Relaxed structures from a DFT study of one Al atom on free-standing monolayer GaSe with one Se vacancy in the upper face

They can include metastable forms and reference structures, such as a clean host or a free molecule. Learned potentials proposed many of the starting structures, and made any amorphous part.

A slab (AlGa32Se31, net moment 1 μB), relaxed in r2SCAN+rVV10:
64
Lattice="15.0029 0 0 -7.5014 12.9929 0 0 0 19" pbc="T T F"
Se 0.101 0.145 6.929
Se 1.912 3.398 6.942
Se -3.621 12.975 7.014
Se -1.846 9.724 7.141
Se -5.555 9.762 7.123
Se 13.095 3.238 7.171
Se 5.659 3.285 7.16
Se 9.384 3.254 7.18
Se -0.025 6.498 7.181
Se 3.749 6.544 7.18
Se 7.487 6.533 7.2
Se 11.206 6.517 7.228
Se 1.859 9.702 7.187
Se 3.748 12.944 7.158
Se 0.074 12.97 7.177
Se 5.701 9.802 7.761
Ga 2.037 1.243 8.071
Ga 13.191 1.027 8.273
Ga 5.68 1.087 8.263
Ga 9.423 1.094 8.341
Ga 0.021 4.297 8.264
Ga 3.731 4.338 8.277
Ga 7.528 4.35 8.344
Ga -1.889 7.582 8.348
Ga -0.01 10.8 8.34
Ga -3.674 10.863 8.297
Ga 11.25 4.332 8.364
Ga 1.847 7.556 8.373
Ga 9.344 7.637 8.379
Ga 8.003 11.228 8.365
Ga 5.607 7.425 8.475
Ga 3.543 10.919 8.49
Al 5.931 10.901 9.982
Ga 2.046 0.954 10.478
Ga 13.239 0.585 10.686
Ga 5.715 1.087 10.69
Ga -0.035 4.167 10.693
Ga 3.662 4.201 10.719
Ga -3.774 10.845 10.743
Ga 9.429 1.074 10.778
Ga 11.268 4.271 10.794
Ga 7.525 4.36 10.78
Ga -1.933 7.543 10.775
Ga 1.774 7.469 10.813
Ga 9.259 7.735 10.812
Ga -0.1 10.772 10.78
Ga 8.015 12.051 10.786
Ga 5.485 7.364 10.883
Ga 3.383 10.785 10.95
Se 3.864 0.035 11.841
Se 1.815 3.016 11.82
Se 13.148 3.009 11.797
Se 5.627 3.241 11.858
Se 9.369 3.232 11.947
Se -0.099 6.337 11.892
Se 11.161 6.521 11.901
Se 5.379 9.586 11.889
Se -1.965 9.709 11.939
Se 9.213 10.025 11.86
Se 0.04 12.966 11.892
Se 3.598 6.304 11.993
Se 7.484 6.505 12.006
Se 3.741 12.947 12.022
Se 1.618 9.591 12.071

A slab (AlGa32Se31, net moment 1 μB), relaxed in r2SCAN+rVV10:
64
Lattice="15.0029 0 0 -7.5014 12.9929 0 0 0 19" pbc="T T F"
Se -5.519 9.61 6.944
Se 7.573 12.806 6.93
Se 5.543 9.614 7.016
Se 1.84 9.702 7.141
Se 3.727 12.895 7.123
Se 3.756 0.003 7.169
Se 7.539 0.001 7.228
Se 1.833 3.248 7.157
Se 5.624 3.211 7.181
Se 9.412 3.214 7.201
Se -3.712 6.446 7.179
Se 3.691 6.416 7.177
Se 7.513 6.422 7.16
Se -0.032 6.502 7.189
Se -1.865 9.737 7.18
Se 13.136 3.126 7.755
Ga 7.555 10.58 8.072
Ga 1.794 1.027 8.272
Ga 3.734 4.258 8.341
Ga 7.501 4.271 8.345
Ga 5.6 7.502 8.264
Ga 1.854 7.573 8.34
Ga 9.389 7.564 8.277
Ga 3.74 10.716 8.298
Ga -3.794 10.798 8.264
Ga 0.007 10.809 8.348
Ga 13.22 0.422 8.365
Ga 5.624 1.055 8.363
Ga 9.44 1.054 8.379
Ga -1.885 7.587 8.372
Ga 0.18 4.434 8.491
Ga 11.126 4.395 8.474
Al -1.025 2.376 9.978
Ga 7.303 10.714 10.479
Ga 1.384 1.212 10.684
Ga 5.582 7.472 10.691
Ga 9.306 7.691 10.72
Ga 3.775 10.811 10.745
Ga -3.879 10.913 10.693
Ga 5.561 1.07 10.794
Ga 9.567 1.078 10.812
Ga 3.714 4.263 10.779
Ga 7.511 4.268 10.78
Ga -1.925 7.696 10.812
Ga 1.876 7.667 10.78
Ga -0.006 10.868 10.775
Ga 6.429 12.989 10.786
Ga 11.136 4.53 10.882
Ga 0.144 4.646 10.951
Se 3.526 0.075 11.797
Se 5.597 9.601 11.842
Se 9.204 9.883 11.82
Se 7.563 0.038 11.901
Se 5.613 3.234 11.946
Se -1.889 3.51 11.886
Se 3.705 6.448 11.893
Se 7.492 6.471 11.859
Se 1.886 9.813 11.939
Se -1.968 9.884 11.891
Se 4.073 12.968 11.86
Se 9.391 3.231 12.005
Se 1.838 3.254 12.022
Se -3.843 6.695 11.993
Se -0.007 6.771 12.07

A slab (AlGa32Se31, net moment 1 μB), relaxed in r2SCAN+rVV10:
64
Lattice="15.0029 0 0 -7.5014 12.9929 0 0 0 19" pbc="T T F"
Se -7.361 12.918 6.809
Se -5.515 9.648 6.867
Se -3.606 12.957 6.869
Se 1.84 3.329 7.019
Se 5.545 9.746 7.018
Se 7.6 0.023 7.134
Se 5.623 3.27 7.068
Se 11.288 6.411 7.134
Se -0.003 6.466 7.144
Se 3.735 6.513 7.066
Se 7.487 6.499 7.067
Se -1.812 9.716 7.056
Se 1.907 9.774 7.144
Se 9.397 3.245 7.178
Se 11.348 0.047 7.255
Se 13.141 3.153 7.255
Ga 2.012 1.074 7.982
Ga 7.584 10.722 7.983
Ga -3.729 10.822 8.098
Al 13.412 0.925 8.239
Ga 5.645 1.081 8.18
Ga 3.725 4.346 8.212
Ga 5.606 7.604 8.211
Ga 9.395 7.576 8.179
Ga -0.008 4.307 8.335
Ga 7.482 4.35 8.254
Ga -1.87 7.575 8.263
Ga 1.877 7.586 8.259
Ga 0.013 10.836 8.263
Ga 3.775 10.857 8.335
Ga 9.426 1.107 8.374
Ga 11.262 4.288 8.374
Ga 14.575 0.253 10.401
Ga 1.874 1.115 10.42
Ga 7.48 10.823 10.42
Ga -3.796 10.86 10.541
Ga 5.532 1.103 10.61
Ga 3.686 4.358 10.647
Ga 5.577 7.633 10.646
Ga 9.318 7.662 10.609
Ga 7.431 4.379 10.682
Ga -1.911 7.612 10.689
Ga 1.844 7.606 10.685
Ga -0.039 10.853 10.689
Ga 9.279 1.138 10.804
Ga -0.073 4.327 10.781
Ga 11.161 4.4 10.804
Ga 3.726 10.904 10.78
Se 3.625 0.018 11.713
Se 9.305 9.855 11.713
Se 7.354 0.031 11.838
Ga 12.996 1.168 11.827
Se 1.839 3.18 11.788
Se 5.55 3.262 11.796
Se 3.722 6.521 11.827
Se 7.458 6.566 11.796
Se 11.158 6.62 11.838
Se -1.954 9.797 11.793
Se 5.674 9.821 11.789
Se 9.267 3.319 11.925
Se -0.027 6.541 11.859
Se 1.83 9.757 11.859
Se -1.997 3.569 12.191
Se 3.421 12.95 12.188

A slab (AlGa32Se31, net moment 1 μB), relaxed in r2SCAN+rVV10:
64
Lattice="15.0029 0 0 -7.5014 12.9929 0 0 0 19" pbc="T T F"
Se 0.018 0.652 6.688
Se -1.928 3.674 7.06
Se 1.975 3.415 7.241
Se 5.684 3.228 7.329
Se 9.448 3.197 7.321
Se 0.002 6.683 7.259
Se 5.552 9.486 7.31
Se 1.803 9.698 7.307
Se 3.83 12.768 7.311
Se -3.709 12.984 7.29
Se 3.747 6.471 7.37
Se 11.162 6.645 7.37
Se -1.958 9.809 7.356
Se 9.197 9.859 7.414
Se 0.075 12.992 7.365
Se 7.521 6.44 7.455
Ga 1.85 1.164 8.256
Al 6.023 12.691 8.313
Ga 11.245 4.444 8.445
Ga 0.087 4.554 8.379
Ga 9.519 1.031 8.494
Ga 5.652 1.065 8.483
Ga 7.569 4.231 8.524
Ga 3.819 4.326 8.494
Ga 1.876 7.588 8.519
Ga -1.904 7.651 8.494
Ga 3.7 10.603 8.48
Ga -0.029 10.823 8.499
Ga -3.853 10.865 8.518
Ga -0.93 2.12 8.56
Ga 5.603 7.446 8.595
Ga 9.315 7.687 8.573
Ga 7.245 10.609 8.69
Ga 1.478 1.063 10.707
Ga 13.824 0.925 10.843
Ga 0.01 4.429 10.831
Ga 5.559 1.035 10.917
Ga 9.549 1.012 10.918
Ga 3.768 4.252 10.909
Ga 11.313 4.27 10.865
Ga -1.876 7.617 10.93
Ga 3.825 10.724 10.919
Ga -3.837 10.825 10.948
Ga 0.003 10.815 10.927
Ga 7.546 4.197 10.956
Ga 5.582 7.421 11.035
Ga 9.405 7.509 11.01
Ga 1.875 7.584 10.959
Ga 7.476 10.017 10.984
Se 3.487 0.042 11.942
Se -1.776 3.173 11.918
Se 1.813 3.195 11.922
Se 4.104 12.955 11.857
Se 0.046 12.987 12.034
Se 5.626 3.172 12.111
Se 9.48 3.166 12.081
Se -3.698 6.426 12.084
Se 3.683 6.381 12.142
Se 7.524 6.366 12.13
Se -0.015 6.545 12.104
Se -1.91 9.79 12.087
Se 1.89 9.761 12.104
Se 5.531 9.564 12.312
Se -5.568 9.652 12.31

A slab (Ga32Se31), relaxed in r2SCAN+rVV10:
63
Lattice="15.0029 0 0 -7.5014 12.9929 0 0 0 19" pbc="T T F"
Se 7.499 12.992 7.002
Se 9.374 3.25 7.243
Se -1.874 3.252 7.225
Se 1.871 3.256 7.223
Se 5.628 3.25 7.243
Se -0.003 6.504 7.221
Se 7.5 6.495 7.242
Se -5.622 9.745 7.222
Se -1.871 9.74 7.22
Se 1.865 9.74 7.22
Se 5.616 9.744 7.221
Se -3.748 12.988 7.222
Se 3.745 12.986 7.222
Se 7.5 0.002 7.258
Se 3.75 6.496 7.258
Se 11.249 6.495 7.259
Ga 1.806 1.044 8.291
Ga 13.192 1.042 8.302
Ga 7.498 10.902 8.301
Ga 5.613 1.085 8.398
Ga 9.389 1.084 8.398
Ga -0.002 4.344 8.381
Ga 3.745 4.32 8.399
Ga 7.501 4.332 8.406
Ga 11.256 4.319 8.4
Ga -1.869 7.584 8.395
Ga 1.864 7.584 8.395
Ga 5.632 7.591 8.397
Ga 9.368 7.591 8.399
Ga -3.742 10.82 8.379
Ga -0.003 10.817 8.395
Ga 3.736 10.82 8.38
Ga 1.627 0.943 10.745
Ga 13.4 0.914 10.754
Ga 5.581 1.087 10.829
Ga 9.424 1.085 10.829
Ga -0.003 4.324 10.809
Ga 3.732 4.293 10.829
Ga 7.502 4.333 10.841
Ga 11.274 4.287 10.83
Ga -1.871 7.583 10.829
Ga 1.865 7.583 10.828
Ga 5.65 7.621 10.828
Ga 9.349 7.622 10.829
Ga -3.76 10.831 10.807
Ga -0.004 10.819 10.828
Ga 3.751 10.829 10.808
Ga 7.489 11.15 10.752
Se 3.62 0.012 11.923
Se 11.382 0.008 11.922
Se 1.819 3.133 11.924
Se 13.186 3.121 11.92
Se 5.696 9.854 11.922
Se 9.294 9.861 11.918
Se 7.501 0.002 11.966
Se 5.617 3.244 11.998
Se 9.386 3.242 11.998
Se -0.003 6.482 11.989
Se 3.751 6.498 11.966
Se 7.5 6.51 11.998
Se 11.248 6.495 11.966
Se -1.892 9.752 11.989
Se 1.882 9.75 11.989
